Relaxed surfaces of LuIrSb (F-43m)

Miller indices refer to the conventional cell with roughly a = 6.5 Å. A slab's termination, or an adsorbate's site, needn't be the most stable one. Unless it was free, the lattice is the bulk crystal's, which may come from another functional.

A (111) slab with H added as an adsorbate (HIr6Lu6Sb6), relaxed in RPBE with the first 9 atoms held:
19
Lattice="0 8.0149 0 -6.9411 4.0075 0 0 0 20.9074" pbc="T T F"
Sb -4.627 2.672 6.525
Sb 0 2.672 6.525
Sb -2.314 6.679 6.525
Ir -2.314 1.336 7.315
Ir -4.627 5.343 7.315
Ir 0 5.343 7.315
Lu 0 0 8.259
Lu -2.314 4.007 8.259
Lu -4.627 8.015 8.259
Sb -2.304 1.33 10.125
Sb -4.641 5.317 10.137
Sb -6.926 9.376 10.137
Ir -2.304 4.002 11.002
Ir -4.618 8.01 11.002
Ir -6.908 3.988 11.177
Lu -4.599 2.655 11.996
Lu -6.927 6.71 11.981
Lu -2.333 6.651 11.981
H -0.533 0.308 12.746

A (111) slab with CH3 added as an adsorbate (CH3Ir6Lu6Sb6), relaxed in RPBE with the first 9 atoms held:
22
Lattice="0 8.0149 0 -6.9411 4.0075 0 0 0 20.9074" pbc="T T F"
Sb -4.627 2.672 6.525
Sb 0 2.672 6.525
Sb -2.314 6.679 6.525
Ir -2.314 1.336 7.315
Ir -4.627 5.343 7.315
Ir 0 5.343 7.315
Lu 0 0 8.259
Lu -2.314 4.007 8.259
Lu -4.627 8.015 8.259
Sb -4.604 5.357 10.167
Sb -0.024 5.357 10.167
Sb -2.314 9.324 10.167
Ir -6.898 4.033 10.978
Ir -2.314 3.956 10.977
Ir -4.672 8.041 10.978
Lu -4.628 2.672 11.968
Lu -0.001 2.672 11.967
Lu -2.31 6.675 12.129
C -2.316 6.678 14.478
H -1.528 6.032 14.911
H -3.27 6.319 14.911
H -2.151 7.685 14.91

A (111) slab with CH3 added as an adsorbate (CH3Ir6Lu6Sb6), relaxed in RPBE with the first 9 atoms held:
22
Lattice="0 8.0149 0 -6.9411 4.0075 0 0 0 20.9074" pbc="T T F"
Sb -4.627 2.672 6.525
Sb 0 2.672 6.525
Sb -2.314 6.679 6.525
Ir -2.314 1.336 7.315
Ir -4.627 5.343 7.315
Ir 0 5.343 7.315
Lu 0 0 8.259
Lu -2.314 4.007 8.259
Lu -4.627 8.015 8.259
Sb -2.284 1.332 10.129
Sb -4.675 5.316 10.124
Sb -6.93 9.38 10.131
Ir -2.299 3.985 10.992
Ir -4.639 8.039 10.992
Ir -6.879 4.044 11.216
Lu -2.362 6.652 11.891
Lu -4.565 2.67 11.982
Lu -6.912 6.736 11.983
C -0.623 7.69 13.367
H -0.698 6.617 13.689
H -1.597 8.162 13.664
H -6.861 4.101 14.104

A (111) slab with CH3 added as an adsorbate (CH3Ir6Lu6Sb6), relaxed in RPBE with the first 9 atoms held:
22
Lattice="0 8.0149 0 -6.9411 4.0075 0 0 0 20.9074" pbc="T T F"
Sb -4.627 2.672 6.525
Sb 0 2.672 6.525
Sb -2.314 6.679 6.525
Ir -2.314 1.336 7.315
Ir -4.627 5.343 7.315
Ir 0 5.343 7.315
Lu 0 0 8.259
Lu -2.314 4.007 8.259
Lu -4.627 8.015 8.259
Sb -4.652 5.327 10.145
Sb -2.29 9.336 10.143
Sb -6.94 9.381 10.145
Ir -2.313 4.006 11.008
Ir -4.626 8.014 11.008
Ir -6.937 12.016 11.154
Lu -6.94 6.692 11.977
Lu -2.326 6.67 11.98
Lu -4.611 10.676 11.982
C -0.031 0.049 13.414
H -0.032 1.052 13.919
H -6.12 3.564 13.946
H -0.904 7.585 13.93
